Relaxed point defects in CaBiN (Cmcm)

Each is one defect in a periodic cell, named by the atoms that it adds and removes. Nearby atoms may have rearranged, and its site needn't be the most stable one. Unless it was free, the lattice is the bulk crystal's, which may come from another functional.

One N vacancy (Bi18Ca18N17), relaxed in r2SCAN+rVV10:
53
Lattice="-5.1939 -7.7082 0 5.1939 -7.7082 0 0 0 14.9005" pbc="T T T"
Bi -0.222 -14.021 1.239
N 1.593 -12.548 1.239
N -1.792 -12.337 1.239
Ca -0.001 -10.798 1.239
Bi -2.141 -6.756 1.239
Bi 1.392 -6.011 1.239
Ca -1.824 -3.295 1.239
Ca 1.847 -2.855 1.239
Ca 1.671 -12.655 3.713
Ca -1.806 -12.533 3.686
Bi 1.743 -9.396 3.668
N -1.736 -3.283 3.692
N 1.721 -3.088 3.731
Bi -0.05 -1.629 3.658
N -0.008 -10.905 3.753
Bi -1.698 -9.268 3.754
Ca -0.023 -4.896 3.851
Bi -0.033 -14.047 6.21
N -1.756 -12.453 6.195
N 1.712 -12.495 6.207
Ca -0.003 -10.798 6.206
Bi 1.72 -6.32 6.238
N -0.011 -4.736 6.232
Ca -1.763 -3.071 6.199
Ca 1.717 -3.04 6.22
Bi -1.745 -6.337 6.25
Ca -1.751 -12.558 8.689
Ca 1.711 -12.569 8.689
N -0.013 -10.889 8.689
Bi -1.732 -9.291 8.689
Bi 1.709 -9.302 8.689
Ca -0.012 -4.828 8.689
N -1.756 -3.165 8.689
N 1.721 -3.14 8.689
Bi -0.023 -1.569 8.689
Bi -1.745 -6.337 11.128
Bi 1.72 -6.32 11.14
N -0.011 -4.736 11.146
Bi -0.033 -14.047 11.168
N -1.756 -12.453 11.182
N 1.712 -12.495 11.171
Ca -0.003 -10.798 11.172
Ca -1.763 -3.071 11.179
Ca 1.717 -3.04 11.158
Ca -0.023 -4.896 13.527
N -0.008 -10.905 13.625
Bi -1.698 -9.268 13.624
N 1.721 -3.088 13.647
Ca 1.671 -12.655 13.665
Ca -1.806 -12.533 13.692
Bi 1.743 -9.396 13.71
N -1.736 -3.283 13.686
Bi -0.05 -1.629 13.72
